Relaxed structures: CoSb2F12

Sheets with different numbers of (001) layers were taken from layered CoSb2F12, stacked as in the bulk. Indices refer to the conventional cell of the ordered crystal (P-1). Each sheet stands free in vacuum, and its atoms and in-plane lattice relaxed.

CoSb2F12 (P-1), spin-polarized, relaxed in rVV10:
{"group": "P-1", "cell": {"a": 5.029, "b": 5.429, "c": 8.692, "alpha": 74.48, "beta": 89.82, "gamma": 62.86}, "sites": [["Co", "1a", 0, 0, 0], ["F", "2i", 0.0015, 0.2668, 0.1279], ["F", "2i", 0.0368, 0.2575, 0.4481], ["F", "2i", 0.0668, 0.2603, 0.8006], ["F", "2i", 0.4539, 0.7469, 0.7124], ["F", "2i", 0.4581, 0.7465, 0.0598], ["F", "2i", 0.4608, 0.7483, 0.3701], ["Sb", "2i", 0.2632, 0.5106, 0.733]]}

A sheet of CoSb2F12 (P-1), 1 layer, spin-polarized, relaxed in r2SCAN+rVV10:
15
Lattice="4.9327 -0.0106 0 -2.4409 4.7622 0 0 0 20.4341" pbc="T T F"
F -0.818 2.386 6.551
F 0.835 4.478 7.192
F 1.591 1.924 7.855
Sb 0.086 3.006 8.036
F -1.474 4.027 8.586
F -0.668 1.602 9.163
F 0.842 3.686 9.715
Co 0 0 10.217
F 1.649 1.066 10.719
F 3.16 3.149 11.271
F 3.965 0.724 11.848
Sb 2.406 1.746 12.398
F 0.901 2.827 12.579
F 1.657 0.273 13.242
F 3.31 2.365 13.884

A sheet of CoSb2F12 (P-1), 1 layer, spin-polarized, relaxed in rVV10:
15
Lattice="5.0267 -0.0031 0 -2.48 4.8232 0 0 0 20.4341" pbc="T T F"
F -0.842 2.414 6.484
F 0.84 4.556 7.117
F 1.627 1.95 7.787
Sb 0.094 3.052 7.988
F -1.506 4.09 8.56
F -0.676 1.618 9.153
F 0.878 3.746 9.706
Co 0 0 10.217
F 1.669 1.074 10.729
F 3.223 3.202 11.281
F 4.053 0.73 11.874
Sb 2.452 1.768 12.446
F 0.92 2.87 12.647
F 1.707 0.264 13.317
F 3.389 2.406 13.95

A sheet of CoSb2F12 (P-1), 2 layers, spin-polarized, relaxed in r2SCAN+rVV10:
30
Lattice="4.9402 -0.0086 0 -2.4425 4.7651 0 0 0 28.7269" pbc="T T F"
F -0.823 2.387 6.638
F 0.828 4.481 7.282
F 1.586 1.925 7.943
Sb 0.081 3.007 8.124
F -1.481 4.026 8.673
F -0.675 1.602 9.25
F 0.838 3.685 9.802
Co 2.489 4.754 10.301
F 1.652 1.054 10.795
F 3.155 3.149 11.355
F 3.963 0.725 11.928
Sb 2.4 1.742 12.475
F 0.883 2.806 12.631
F 1.66 0.254 13.306
F 3.315 2.374 13.953
F 1.712 4.577 14.774
F 0.87 1.941 15.421
F -0.796 4.154 16.096
Sb 0.13 0.453 16.252
F 3.507 1.461 16.798
F 1.873 3.802 17.372
F 0.878 1.141 17.932
Co 2.538 2.197 18.426
F -0.751 3.275 18.925
F 3.205 0.593 19.477
F 1.568 2.933 20.054
Sb 0.006 3.953 20.603
F 0.944 0.269 20.784
F -0.741 2.479 21.445
F 0.91 4.573 22.089

A sheet of CoSb2F12 (P-1), 2 layers, spin-polarized, relaxed in rVV10:
30
Lattice="5.0309 -0.0047 0 -2.4835 4.827 0 0 0 28.7269" pbc="T T F"
F -0.878 2.429 6.48
F 0.8 4.575 7.116
F 1.593 1.967 7.781
Sb 0.059 3.066 7.985
F -1.544 4.102 8.555
F -0.709 1.631 9.148
F 0.844 3.758 9.703
Co 4.998 0.006 10.21
F 1.646 1.076 10.711
F 3.191 3.214 11.276
F 4.025 0.741 11.864
Sb 2.422 1.774 12.431
F 0.878 2.86 12.61
F 1.685 0.251 13.283
F 3.371 2.415 13.93
F 1.755 4.633 14.797
F 0.893 1.975 15.444
F -0.784 4.193 16.117
Sb 0.156 0.452 16.296
F 3.584 1.481 16.863
F 1.935 3.835 17.45
F 0.932 1.15 18.016
Co 2.611 2.216 18.517
F -0.749 3.295 19.024
F 3.287 0.595 19.579
F 1.638 2.951 20.172
Sb 0.035 3.987 20.742
F 0.985 0.259 20.946
F -0.705 2.478 21.611
F 0.973 4.625 22.247
